Relaxed structures: amorphous SiO2/HfO2 with an oxide layer of 75% Nb and 25% U

Each slab has the added oxide between SiO2 below and HfO2 above. Learned potentials melted, quenched and relaxed it. DFT then relaxed only its middle, for up to 12 steps.

A slab (Hf24Nb6O117Si24U2), relaxed in r2SCAN:
173
Lattice="10.5 0 0 0 10.5 0 0 0 30" pbc="T T F"
O 1.498 8.148 5.16
O 4.139 8.991 5.289
O 9.318 9.075 5.261
O 6.758 9.815 5.529
O 3.448 6.298 5.579
Si 2.994 7.885 5.763
Si 0.307 8.926 5.951
O 0.81 10.486 6.054
Si 5.265 9.789 6.215
Si 8.231 9.89 6.188
O 5.073 0.924 6.39
O 8.931 0.849 6.579
O 4.364 3.748 6.62
O 0.397 2.699 6.832
Si 3.603 5.219 6.84
Si 0.012 1.104 6.942
Si 4.455 2.186 7.227
O 2.082 4.79 7.271
O 2.952 1.601 7.425
O 2.825 8.132 7.37
O 10.45 8.149 7.369
O 5.263 8.869 7.593
O 8.076 9.159 7.621
Si 1.056 3.74 7.94
O 4.382 6.175 7.948
O 8.307 6.559 8.04
Si 4.171 7.804 8.229
Si 9.045 8.014 8.198
O 0.596 0.721 8.44
O 5.297 2.321 8.626
O 6.665 4.502 8.741
O 10.365 4.466 8.747
Si 2.056 1.378 8.758
O 1.813 2.926 9.16
Si 7.543 5.785 9.244
Si 5.857 3.39 9.683
O 9.332 8.529 9.735
O 2.708 0.318 9.784
O 4.348 7.918 9.842
O 6.748 7.064 9.872
Si 10.093 4.758 10.307
O 8.548 5.201 10.372
O 1.817 8.217 10.382
O 6.917 2.606 10.617
O 4.576 3.894 10.565
O 8.365 0.403 10.737
O 0.547 5.973 10.719
Si 5.48 7.308 10.827
Si 1.985 9.782 10.829
Si 9.448 9.704 10.86
O 0.456 10.311 11.017
O 10.425 3.481 11.258
O 5.786 0.3 11.448
Si 7.13 1.221 11.437
Si 1.637 6.942 11.376
O 5.457 5.856 11.613
O 3.028 6.122 11.551
Si 3.85 4.704 11.811
O 2.524 3.694 12.044
O 2.945 9.76 12.116
O 5.639 8.186 12.202
O 9.195 9.017 12.318
Si 1.004 3.449 12.467
O 8.206 6.602 12.755
O 1.048 7.474 12.797
O 7.361 1.574 13.006
U 4.811 9.909 13.107
Nb 6.713 5.917 13.228
O 0.886 2.054 13.342
O 7.25 4.165 13.439
O 4.492 4.6 13.381
O 0.458 4.609 13.486
O 4.236 0.98 13.755
Nb 10.146 8.38 13.789
O 0.286 9.917 14.49
Nb 7.332 2.658 14.646
O 3.772 8.882 14.743
Si 3.728 4.484 14.83
Si 0.975 5.328 14.817
O 2.552 5.592 14.777
O 6.41 9.729 14.843
O 8.654 8.112 14.869
O 6.507 6.672 15.029
O 9.06 1.989 15.057
O 3.086 3.016 15.08
O 0.221 6.722 15.225
U 0.567 1.528 15.264
O 5.732 2.089 15.368
O 2.421 0.494 15.649
Nb 7.159 8.504 15.921
O 7.43 4.014 16.037
O 0.5 4.48 16.14
O 4.703 4.832 16.059
Si 3.219 9.594 16.074
Nb 4.026 1.837 16.405
Hf 6.418 5.484 16.795
O 4.418 10.467 16.831
O 0.095 1.06 16.899
Nb 10.18 6.084 17.131
O 8.399 6.266 17.149
O 2.396 8.697 17.114
O 8.277 9.198 17.234
O 5.915 7.695 17.386
O 2.46 2.412 17.528
O 5.087 2.444 17.803
O 0.113 7.715 17.859
O 0.348 5.106 18.743
O 6.486 5.062 18.824
Hf 1.658 8.662 18.987
Hf 1.671 3.305 19.082
O 0.2 10.112 19.066
O 6.943 10.12 19.127
Hf 5.566 8.617 19.165
Hf 8.889 9.038 19.153
O 3.55 4.293 19.315
O 3.638 9.416 19.287
Hf 5.531 3.313 19.478
O 10.427 2.512 19.74
O 7.449 7.703 19.82
O 7.31 2.539 19.941
O 2.108 6.972 19.989
O 2.219 1.748 20.297
O 5.046 7.036 20.319
O 10.104 7.783 20.279
Hf 0.27 0.851 20.636
O 5.007 1.751 20.644
Hf 0.115 5.948 20.634
Hf 6.964 5.951 20.599
Hf 3.583 0.335 20.73
Hf 6.935 0.815 20.703
Hf 3.524 5.731 20.666
O 8.849 10.343 20.965
O 8.788 5.146 21.058
O 5.379 4.636 21.2
O 1.724 4.654 21.165
O 1.783 9.841 21.162
O 5.391 9.796 21.197
O 0.069 0.637 22.811
O 3.554 0.63 22.805
O 7.074 0.632 22.81
O 0.071 5.887 22.805
O 3.57 5.883 22.808
O 7.052 5.886 22.81
O 0.064 3.364 23.008
O 3.563 3.353 22.992
O 7.059 3.359 22.998
O 0.069 8.61 22.997
O 3.567 8.606 23
O 7.071 8.61 23.007
Hf 1.817 4.477 23.289
Hf 5.309 4.479 23.293
Hf 8.811 4.474 23.291
Hf 1.818 9.727 23.291
Hf 5.317 9.721 23.289
Hf 8.821 9.728 23.297
Hf 0.065 1.891 24.394
Hf 3.561 1.89 24.386
Hf 7.062 1.893 24.388
Hf 0.069 7.143 24.388
Hf 3.566 7.139 24.392
Hf 7.065 7.139 24.394
O 1.813 0.599 24.766
O 5.312 0.599 24.753
O 8.819 0.6 24.768
O 1.818 3.041 24.817
O 5.309 3.039 24.817
O 8.807 3.04 24.816
O 1.818 5.849 24.76
O 5.311 5.847 24.771
O 8.814 5.849 24.757
O 1.816 8.291 24.818
O 5.316 8.289 24.819
O 8.821 8.289 24.82

A slab (Hf24Nb6O117Si24U2), relaxed in r2SCAN:
173
Lattice="10.5 0 0 0 10.5 0 0 0 30" pbc="T T F"
O 9.98 6.447 5.145
O 8.835 9.25 5.166
O 1.002 4.284 5.492
O 8.344 1.584 5.573
Si 9.176 7.733 5.784
O 4.013 0.08 5.947
O 3.7 4.014 5.909
O 8.813 4.104 5.887
O 5.351 8.254 5.94
O 2.123 1.965 6.012
Si 10.143 5.045 5.986
O 7.734 7.048 5.976
Si 8.335 0.041 6.095
O 6.27 3.27 6.157
Si 2.203 3.553 6.317
Si 7.845 2.907 6.408
O 1.362 9.98 6.371
O 6.756 10.362 6.434
O 5.545 5.747 6.527
Si 2.582 0.539 6.599
Si 5.262 9.753 6.563
Si 5.084 4.227 6.725
Si 6.294 7.138 6.657
O 10.095 8.07 7.081
O 9.394 0.018 7.35
Si 0.196 9.522 7.436
O 10.331 5.324 7.588
O 1.98 3.914 7.905
O 7.871 2.614 8.023
O 2.798 0.661 8.199
O 6.611 7.559 8.204
O 4.989 9.603 8.15
O 4.756 4.007 8.295
Si 0.583 4.335 8.635
O 10.26 2.956 8.808
O 0.914 9.46 8.885
Si 6.061 8.806 9.076
Si 8.742 2.814 9.379
O 7.239 9.843 9.449
Si 2.074 10.46 9.47
Si 4.414 3.967 9.899
O 0.558 5.09 10.057
O 8.544 4.272 10.165
O 8.461 1.528 10.346
O 2.847 3.608 10.282
O 5.379 8.13 10.338
O 1.594 1.195 10.402
O 2.974 9.469 10.364
O 4.844 5.42 10.515
O 9.367 6.992 10.488
Si 8.17 10.44 10.628
O 5.193 2.738 10.708
O 9.571 9.632 10.724
Si 9.604 5.401 10.752
Si 2.066 2.506 11.226
Si 5.015 6.858 11.274
Si 9.972 8.216 11.408
O 1.067 8.168 11.665
Si 2.625 8.615 11.708
O 3.548 7.294 11.836
O 7.41 10.017 12.019
O 0.78 2.981 12.093
Si 4.764 2.282 12.23
O 3.155 2.161 12.361
O 9.723 5.274 12.365
O 6.235 6.889 12.352
O 5.157 0.808 12.79
O 9.21 8.085 12.846
O 2.947 9.642 12.932
O 5.284 3.488 13.175
Nb 0.515 4.355 13.419
U 7.263 8.482 13.434
O 2.008 5.178 13.478
Si 4.256 10.251 13.664
O 5.24 8.983 13.992
Nb 4.973 4.324 14.844
O 4.547 6.158 14.846
O 7.922 9.788 14.872
O 6.994 7.341 15.044
O 3.818 0.381 15.098
O 10.38 4.2 15.215
O 3.688 3.338 15.702
O 6.526 4.102 15.721
O 6.859 1.374 16.003
Nb 5.24 7.563 15.992
Si 7.32 10.359 16.296
O 3.587 8.473 16.438
O 5.947 9.438 16.634
Nb 3.789 10.3 16.918
Nb 10.091 4.215 17.126
O 8.845 2.911 17.307
O 2.286 0.836 17.431
Hf 6.789 2.795 17.362
O 5.447 6.528 17.421
O 8.413 10.368 17.477
O 1.432 3.648 17.615
O 9.026 5.638 17.642
O 4.902 1.228 17.655
Hf 3.304 2.898 17.668
O 1.482 6.261 17.666
O 5.131 3.846 17.933
O 3.629 9.749 19.046
O 3.331 4.387 19.237
O 7.202 4.393 19.186
O 6.966 1.794 19.254
O 10.251 4.382 19.315
Hf 5.273 5.561 19.279
O 0.057 9.672 19.254
Hf 8.77 0.262 19.406
O 10.456 1.645 19.386
U 1.641 5.684 19.385
O 3.565 6.864 19.387
O 3.364 1.84 19.532
O 7.032 6.847 19.467
O 10.281 6.913 19.542
O 6.855 9.767 19.472
Hf 1.66 0.446 19.574
Hf 5.257 0.451 19.726
Nb 8.65 5.719 19.716
Hf 3.532 8.269 20.847
Hf 10.389 2.985 20.88
Hf 7.003 3.1 20.871
O 5.237 4.231 20.914
Hf 6.91 8.317 20.91
Hf 0.003 8.396 20.887
Hf 3.449 3.191 20.98
O 1.639 4.288 21.038
O 8.747 9.44 21.012
O 1.835 9.496 21
O 8.684 4.333 21.17
O 5.114 9.502 21.187
O 1.641 1.719 21.331
O 5.253 1.735 21.331
O 8.666 1.73 21.275
O 1.726 6.983 21.281
O 5.233 6.955 21.315
O 8.651 6.936 21.361
O 3.443 2.852 22.998
O 6.947 2.856 23
O 10.444 2.853 22.994
O 3.458 8.105 23.005
O 6.953 8.107 23.01
O 10.449 8.102 23.007
O 3.449 0.329 23.195
O 6.949 0.333 23.201
O 10.449 0.328 23.189
O 3.449 5.582 23.193
O 6.949 5.583 23.2
O 10.449 5.581 23.193
Hf 1.698 1.447 23.479
Hf 5.198 1.447 23.486
Hf 8.7 1.448 23.483
Hf 1.7 6.698 23.488
Hf 5.201 6.699 23.492
Hf 8.701 6.701 23.493
Hf 3.445 4.112 24.579
Hf 6.947 4.112 24.584
Hf 10.447 4.111 24.577
Hf 3.45 9.364 24.587
Hf 6.951 9.365 24.591
Hf 10.451 9.365 24.585
O 1.696 2.822 24.948
O 1.697 0.015 25.01
O 5.197 0.015 25.015
O 8.704 0.016 25.012
O 5.196 2.822 24.953
O 8.698 2.823 24.951
O 1.698 5.261 25.008
O 5.195 5.261 25.015
O 8.7 5.263 25.013
O 1.703 8.073 24.956
O 5.201 8.075 24.961
O 8.701 8.074 24.965

A slab (Hf24Nb6O117Si24U2), relaxed in r2SCAN:
173
Lattice="10.5 0 0 0 10.5 0 0 0 30" pbc="T T F"
O 6.786 10.088 5.209
O 1.712 0.873 5.337
O 9.535 0.22 5.414
O 4.285 0.281 5.402
O 4.627 8.132 5.468
O 4.343 5.45 5.716
O 7.779 2.079 5.768
O 3.583 2.873 5.761
O 2.183 6.984 5.784
Si 5.308 9.598 5.819
Si 8.001 0.454 5.947
Si 3.167 1.306 5.97
Si 0.483 0.132 6.149
O 9.868 6.897 6.093
Si 3.774 6.914 6.18
O 8.024 4.979 6.36
O 0.832 9.074 6.422
Si 4.42 4.039 6.544
Si 0.841 7.464 6.571
Si 7.532 3.424 6.692
O 5.934 3.531 6.75
Si 8.569 6.41 6.983
O 7.524 7.674 7.224
O 5.565 9.463 7.417
O 7.997 10.326 7.476
O 0.487 0.898 7.596
O 3.092 1.121 7.575
O 3.866 6.94 7.824
O 8.294 2.97 8.043
Si 7.041 9.083 7.978
O 3.903 4.361 8.058
O 1.005 6.893 8.095
Si 1.804 0.98 8.54
O 9.058 6.115 8.493
Si 3.947 5.738 8.931
Si 10.319 6.8 9.21
O 1.761 2.343 9.392
O 1.911 10.213 9.534
Si 8.37 2.649 9.644
O 7.069 9.16 9.579
O 9.9 8.276 9.748
O 5.276 6.086 9.812
O 7.581 1.27 9.932
O 2.803 5.564 10.088
O 9.854 2.473 10.276
O 7.685 3.855 10.482
O 0.095 5.874 10.49
Si 7.363 10.356 10.661
Si 0.894 2.418 10.751
Si 1.917 10.211 11.165
Si 9.837 8.751 11.311
Si 5.446 6.569 11.359
O 5.494 8.158 11.544
O 8.718 9.91 11.462
O 6.081 0.059 11.648
O 1.387 3.671 11.603
O 3.433 9.905 11.607
O 1.299 1.129 11.652
O 0.859 9.129 11.715
Nb 2.624 5.074 11.948
O 6.794 5.88 11.902
Si 7.65 4.505 11.962
O 4.23 3.665 12.075
Si 10.195 6.039 12.066
Si 4.912 9.531 12.135
O 4.152 6.206 12.264
O 9.467 7.479 12.253
O 9.148 4.88 12.493
O 1.15 6.018 12.794
O 6.91 3.49 13.003
O 4.621 1.578 13.783
O 4.769 9.508 13.769
U 5.004 3.59 13.884
O 2.952 4.561 13.932
O 5.681 5.322 14.628
Si 4.961 0.29 14.725
O 6.719 7.82 15.008
O 6.636 0.233 15.068
O 1.453 9.692 15.055
Hf 2.294 5.015 15.704
O 9.112 9.733 15.811
O 5.981 2.591 15.919
O 0.637 6.153 15.896
O 8.639 2.039 15.996
O 4.193 0.46 16.132
Si 7.152 1.494 16.119
O 1.099 3.535 16.183
O 3.738 3.681 16.243
Nb 5.575 6.428 16.237
Nb 7.436 8.956 16.203
O 3.763 6.423 16.327
Nb 0.469 9.73 16.448
O 8.55 7.528 16.936
Hf 10.128 2.78 17.123
O 0.766 0.929 17.293
Hf 4.199 2.15 17.264
O 9.279 4.638 17.332
Nb 9.959 6.354 17.297
O 6.251 5.189 17.362
O 6.054 8.1 17.39
O 6.928 0.605 17.467
O 0.854 8.165 17.463
O 5.387 2.681 18.828
O 2.887 2.188 18.876
O 0.01 2.619 19.088
O 0.029 6.402 19.107
O 7.816 2.787 19.309
O 7.823 6.296 19.34
O 2.719 6.519 19.316
O 7.836 9.618 19.318
O 0.028 9.794 19.288
O 2.546 9.763 19.314
Hf 6.599 4.498 19.397
O 5.284 6.342 19.391
O 5.343 9.785 19.368
Hf 1.204 0.969 19.498
Hf 6.622 1.017 19.541
U 6.476 8.008 19.599
Hf 1.262 8.081 19.57
Hf 3.814 2.761 20.683
O 5.04 4.423 20.71
Nb 3.755 6.161 20.748
Hf 9.274 2.848 20.795
Hf 9.277 6.151 20.847
Hf 3.861 9.836 20.815
O 5.047 1.159 20.916
Hf 9.228 9.787 20.85
O 10.299 7.989 21.046
O 10.326 1.056 21.066
O 10.283 4.509 21.064
O 4.984 8.005 21.095
O 7.776 0.946 21.206
O 2.495 1.08 21.22
O 2.681 4.577 21.241
O 7.725 4.553 21.195
O 2.52 8.031 21.279
O 7.734 8.043 21.291
O 3.658 2.789 22.914
O 8.909 2.785 22.91
O 3.659 6.287 22.912
O 8.908 6.283 22.91
O 3.658 9.786 22.913
O 8.907 9.783 22.911
O 1.13 2.785 23.109
O 6.38 2.784 23.108
O 1.13 6.286 23.107
O 6.379 6.284 23.106
O 1.13 9.786 23.108
O 6.379 9.784 23.106
Hf 2.242 1.036 23.397
Hf 7.492 1.034 23.393
Hf 2.243 4.537 23.397
Hf 7.493 4.534 23.393
Hf 2.244 8.036 23.395
Hf 7.492 8.035 23.393
Hf 4.907 2.784 24.498
Hf 10.155 2.784 24.496
Hf 4.906 6.284 24.497
Hf 10.155 6.284 24.496
Hf 4.906 9.783 24.497
Hf 10.156 9.783 24.497
O 0.801 1.034 24.92
O 3.609 1.038 24.871
O 6.051 1.034 24.919
O 8.858 1.037 24.868
O 0.799 4.535 24.919
O 3.609 4.541 24.872
O 6.051 4.533 24.918
O 8.859 4.536 24.869
O 0.801 8.035 24.92
O 3.609 8.037 24.872
O 6.052 8.034 24.916
O 8.858 8.035 24.868

A slab (Hf24Nb6O117Si24U2), relaxed in r2SCAN:
173
Lattice="10.5 0 0 0 10.5 0 0 0 30" pbc="T T F"
O 10.209 9.089 5.314
O 7.659 10.104 5.304
O 9.969 1.146 5.401
O 5.818 1.536 5.419
O 5.078 9.391 5.379
O 4.571 6.675 5.495
O 2.568 8.235 5.514
O 1.618 2.688 5.664
Si 9.177 10.267 5.834
Si 6.171 0 5.88
O 4.926 4.071 5.866
O 2.42 5.132 5.905
Si 4.148 8.184 5.968
Si 1.2 8.951 6.028
O 1.77 10.483 6.04
O 7.561 3.459 6.053
Si 0.911 1.338 6.17
Si 6.017 2.934 6.258
Si 4.015 5.354 6.283
Si 1.333 4.062 6.499
O 10.188 4.301 6.506
Si 8.727 3.839 7.143
O 0.701 8.116 7.332
O 6.209 0.022 7.51
O 9.097 10.41 7.474
O 4.386 8.223 7.591
O 0.667 1.459 7.77
O 5.759 2.565 7.829
O 4.184 5.686 7.892
O 1.819 3.884 8.02
O 8.077 5.046 8.004
O 8.884 2.545 8.116
Si 9.695 1.157 8.36
Si 5.887 1.155 8.62
Si 4.749 7.035 8.651
O 6.361 6.863 8.861
Si 0.97 7.788 8.867
O 1.443 6.234 9.03
Si 7.271 5.586 9.292
O 2.169 8.787 9.312
O 4.64 0.507 9.429
Si 1.726 4.686 9.384
O 6.222 4.435 9.687
O 9.652 0.741 9.894
O 6.745 1.783 9.916
O 10.294 7.992 9.982
O 4.101 7.285 10.117
O 0.55 3.974 10.249
O 3.103 4.35 10.157
O 8.236 5.779 10.605
Si 6.349 3.189 10.681
Si 2.95 8.301 10.653
Si 4.152 0.501 10.979
O 3.001 1.64 11.084
Si 3.304 3.235 11.317
O 4.919 3.162 11.434
O 3.59 9.561 11.391
Si 9.876 0.63 11.49
O 1.813 7.678 11.635
Si 0.243 8.212 11.569
Si 0.549 3.51 11.815
O 7.512 3.552 11.778
O 0.265 9.828 11.817
O 5.378 0.68 12.046
O 0.079 1.98 12.011
Si 8.409 4.937 12.004
O 8.441 0.455 12.246
O 2.092 3.639 12.368
O 9.915 4.486 12.433
O 9.84 7.475 12.653
Nb 6.838 0.634 13.229
O 7.861 5.665 13.348
O 4.98 4.189 13.644
O 6.884 2.139 14.236
O 6.557 9.643 14.223
Hf 9.355 6.994 14.559
U 6.373 4.37 14.705
O 0 8.617 15.187
O 0.131 5.855 15.367
O 4.952 5.834 15.637
O 7.61 7.39 15.691
O 7.708 4.847 15.914
O 2.346 7.262 16.204
Hf 6.634 9.08 16.241
O 8.385 10.173 16.172
Nb 1.361 8.924 16.405
O 2.843 10.117 16.407
O 9.289 2.374 16.499
O 5.588 3.324 16.462
O 5.756 0.44 16.55
O 2.654 2.369 16.627
O 4.827 8.35 16.846
Nb 4.169 6.676 17.021
O 0.559 0.288 17.078
Hf 0.803 6.071 17.318
Nb 9.206 0.667 17.396
O 9.476 6.714 17.529
Nb 5.877 1.924 17.577
O 0.459 4.148 17.589
Hf 7.653 6.272 17.624
Si 9.565 3.412 17.716
U 2.462 1.087 17.87
O 0.908 8.404 18.127
O 7.3 8.488 18.152
O 7.568 1.385 18.342
O 8.217 4.11 18.269
O 2.786 5.959 18.3
O 5.552 6.149 18.344
O 4.339 1.439 18.623
O 9.859 2.283 18.955
O 9.402 10.164 19.095
O 5.894 2.957 19.395
O 2.631 9.985 19.379
O 2.37 2.607 19.527
O 0.526 6.093 19.522
O 7.809 6.214 19.661
O 5.563 9.858 19.664
Hf 7.638 9.38 19.961
Hf 7.776 2.824 20.131
Hf 0.483 9.393 20.219
Hf 2.504 6.129 20.292
Hf 5.819 6.138 20.421
Hf 4.218 2.742 20.481
Hf 0.57 2.784 20.538
O 4.126 4.811 20.54
O 4.102 7.55 20.495
Nb 4.131 9.607 20.649
Hf 9.497 6.133 20.709
O 9.344 8.235 20.671
O 9.396 4.033 20.775
O 0.901 0.808 20.916
O 7.459 0.919 20.923
O 1.621 7.924 21.029
O 1.605 4.429 21.101
O 6.794 4.403 21.09
O 6.699 7.927 21.064
O 3.915 0.886 21.264
O 0.187 2.641 22.618
O 5.438 2.643 22.622
O 0.192 6.144 22.62
O 5.441 6.142 22.621
O 0.19 9.646 22.621
O 5.441 9.645 22.622
O 2.716 2.643 22.82
O 7.966 2.642 22.817
O 2.719 6.141 22.818
O 7.969 6.142 22.815
O 2.719 9.643 22.818
O 7.967 9.643 22.825
Hf 1.605 0.892 23.103
Hf 6.855 0.892 23.107
Hf 1.605 4.392 23.105
Hf 6.854 4.392 23.104
Hf 1.607 7.892 23.104
Hf 6.856 7.892 23.106
Hf 4.19 2.642 24.209
Hf 9.442 2.641 24.205
Hf 4.193 6.141 24.208
Hf 9.441 6.141 24.206
Hf 4.192 9.643 24.207
Hf 9.445 9.641 24.209
O 0.24 0.893 24.578
O 3.047 0.893 24.631
O 5.489 0.894 24.58
O 8.299 0.894 24.633
O 0.237 4.392 24.575
O 3.046 4.393 24.633
O 5.488 4.391 24.578
O 8.297 4.392 24.628
O 0.239 7.894 24.576
O 3.049 7.893 24.63
O 5.489 7.89 24.578
O 8.298 7.889 24.632

A slab (Hf24Nb6O117Si24U2), relaxed in r2SCAN:
173
Lattice="10.5 0 0 0 10.5 0 0 0 31" pbc="T T F"
O 7.376 3.233 5.482
O 6.539 0.26 5.89
Si 7.037 1.801 6.267
O 9.09 5.178 6.382
O 6.461 5.6 6.436
Si 7.638 4.477 6.523
O 8.537 1.467 6.795
O 4.227 7.091 6.896
O 10.352 9.984 6.851
O 5.668 2.308 7.007
O 6.605 8.215 6.954
O 0.634 2.072 7.075
O 10.481 7.232 7.11
Si 6.073 9.755 7.106
O 4.453 9.65 7.243
Si 5.798 6.813 7.265
Si 9.944 0.983 7.381
O 2.06 8.692 7.377
O 3.15 3.108 7.472
O 0.946 4.693 7.484
Si 10.15 5.696 7.507
Si 0.469 8.68 7.627
Si 3.575 8.362 7.713
Si 1.544 3.213 7.813
O 7.687 3.846 8.021
Si 4.573 2.698 8.133
O 6.627 10.364 8.522
O 5.784 6.479 8.872
O 9.738 0.863 8.982
O 5.279 3.87 9.047
O 9.519 5.755 9.001
O 4.537 1.378 9.089
O 0.088 8.867 9.209
O 3.736 7.984 9.302
O 1.504 2.949 9.4
Si 6.876 3.673 9.405
Si 5.978 0.838 9.654
O 6.947 2.116 9.92
Si 4.76 6.966 10.033
Si 10.425 10.324 10.014
Si 9.289 4.99 10.416
O 1.177 0.72 10.526
O 7.674 4.577 10.492
O 10.223 3.742 10.718
Si 0.933 2.448 10.882
O 3.876 5.862 10.882
O 5.825 0.001 11.021
O 5.605 7.817 11.115
O 9.377 10.207 11.28
O 9.534 6.219 11.477
O 2.363 2.823 11.759
Si 5.277 9.232 11.819
O 1.126 8.1 11.86
O 3.658 9.422 11.956
O 10.479 1.982 12.249
O 1.435 5.574 12.223
Si 3.036 5.782 12.272
Si 0.278 6.745 12.329
Si 9.424 0.82 12.469
Si 2.482 8.57 12.657
O 7.899 1.379 12.791
O 4.963 2.381 12.753
Si 3.402 2.896 12.947
O 3.208 7.17 13.1
O 3.654 4.576 13.25
O 6.057 9.172 13.252
O 9.928 0.024 13.82
Nb 6.591 2.317 13.787
O 10.177 7.062 13.815
O 1.993 9.403 13.945
O 2.901 2.299 14.357
O 6.305 4.131 14.438
O 5.441 6.823 14.357
Si 6.239 8.238 14.549
O 7.731 7.729 14.926
O 8.537 2.595 15.079
Nb 0.53 9.78 15.089
O 6.079 1.434 15.233
U 4.817 5.21 15.391
Nb 9.382 7.098 15.605
O 0.871 7.807 15.836
O 5.661 9.041 15.811
O 9.151 5.327 15.861
O 3.077 6.182 16.049
O 1.262 0.619 16.078
O 0.863 3.34 16.059
O 9.409 9.321 16.062
Nb 2.283 2.252 16.212
O 4.197 3.366 16.426
U 9.17 3.193 16.71
Si 2.209 7.431 16.696
O 3.057 8.81 16.663
O 4.152 0.598 16.863
O 5.847 5.748 16.923
Nb 5.435 2.018 17.213
O 7.055 2.976 17.387
Nb 4.742 9.258 17.493
O 9.25 7.37 17.647
O 9.365 1.167 17.665
Hf 8.164 9.59 17.671
O 6.531 0.356 17.839
O 2.422 2.207 18.06
O 1.629 7.015 18.142
O 6.632 8.323 18.053
O 9.736 4.084 18.245
O 4.294 7.521 18.393
Hf 6.215 6.58 19.034
O 5.003 2.082 19.084
Hf 10.058 6.228 19.161
O 4.308 10.072 19.315
O 4.668 5.187 19.444
O 1.274 10.283 19.393
O 8.368 10.132 19.536
O 1.344 5.136 19.553
O 8.036 5.65 19.557
Hf 2.984 6.401 19.624
Hf 10.018 0.94 19.667
Hf 2.857 1.176 19.731
Hf 6.797 1.119 19.943
O 0.914 2.24 20.219
O 8.54 2.272 20.187
O 0.015 7.623 20.413
O 5.776 7.634 20.612
O 2.876 7.947 20.856
O 3.187 2.722 21.001
Hf 8.047 4.118 21.045
O 6.384 2.763 21.098
Hf 1.368 3.917 21.11
Hf 4.781 3.958 21.079
Hf 1.12 9.136 21.083
Hf 4.634 9.109 21.114
O 6.148 0.024 21.412
O 9.957 4.824 21.381
O 10.173 0.012 21.503
O 3.006 5.242 21.509
O 2.899 10.469 21.52
O 6.408 5.199 21.579
O 1.19 4.022 23.184
O 4.684 4.023 23.183
O 8.187 4.027 23.178
O 1.185 9.274 23.181
O 4.693 9.275 23.179
O 8.184 9.275 23.182
O 1.186 1.298 23.381
O 4.69 1.298 23.375
O 8.188 1.303 23.366
O 1.19 6.548 23.377
O 4.687 6.55 23.373
O 8.187 6.551 23.374
Hf 2.937 0.186 23.664
Hf 6.439 0.183 23.664
Hf 9.935 0.186 23.665
Hf 2.938 5.433 23.669
Hf 6.436 5.435 23.664
Hf 9.937 5.437 23.664
Hf 1.187 2.771 24.769
Hf 4.689 2.768 24.766
Hf 8.187 2.77 24.76
Hf 1.187 8.02 24.765
Hf 4.689 8.02 24.764
Hf 8.186 8.02 24.765
O 2.937 4.061 25.143
O 6.436 4.06 25.134
O 9.935 4.063 25.136
O 2.937 9.313 25.133
O 6.436 9.312 25.14
O 9.932 9.313 25.137
O 2.939 1.62 25.192
O 6.442 1.619 25.189
O 9.932 1.622 25.192
O 2.939 6.872 25.192
O 6.436 6.869 25.191
O 9.937 6.871 25.19
